RbInSSe (Pmm2)

The formula and the starting structure were drawn at random, so another structure may well be more stable.

Method
Structure relaxed by PBE in the program Quantum ESPRESSO. Also run on that structure: G0W0@PBE (ABINIT) and r2SCAN (VASP). Relaxed separately: the machine-learned potential MACE-MPA-0.

Computing times, on virtual CPUs of a shared server
Method | k-points | One run
PBE (Quantum ESPRESSO) | 7×7×4 | 3.3 min on 1 CPU
r2SCAN (VASP) | 7×7×4 | not given
PBEsol0 (VASP) | 4×4×2 | not given
G0W0@PBE (ABINIT) | 3×3×2 | not given
MACE-MPA-0 | n/a | under 1 s on 1 CPU
One run is the wall time to compute the 4-atom cell from scratch, at fixed geometry with those k-points, plus any analysis of its bands, orbitals and charges, which differs between methods.

A machine-learned potential finds that this structure, once disturbed, distorts and gains at least 88 meV per atom. The G0W0@PBE gap is rough, as its k-mesh is coarse. The formation energy's elemental references include the S8 molecule.

Properties
Property | Method and value
Band gap (eV) | PBE gives 0.54, G0W0@PBE gives 1.62, r2SCAN gives 0.91
Formation energy (eV/atom) | PBE gives −0.803, MACE-MPA-0 gives −0.801
Volume per atom (Å³) | PBE gives 35.48, MACE-MPA-0 gives 35.34
Harmonic-mean electron mass (m_e) | PBE gives 0.237
Highest TO phonon at Γ (cm⁻¹) | MACE-MPA-0 gives 260

In PBE the gap is indirect; the valence edge is mainly Se p. The hybrid PBEsol0 in the program VASP disagrees on the band gap, giving 2.10 eV.

Stability
At 0 K, PBE in the program VASP finds no imaginary vibration at the zone centre, though MACE-MPA-0 finds it unstable against strain.

Structure
The crystal is orthorhombic (Pmm2). Its primitive cell in extended XYZ format, in Å:
4
Lattice="4.1405 0 0 0 4.2867 0 0 0 7.9967" pbc="T T T"
S 2.07 0 6.418
Se 0 2.143 1.42
Rb 2.07 2.143 4.036
In 0 0 7.878

Rb has 2 S at 3.20 and 2 Se at 3.34 Å; In has 2 S at 2.53 and 2 Se at 2.64 Å.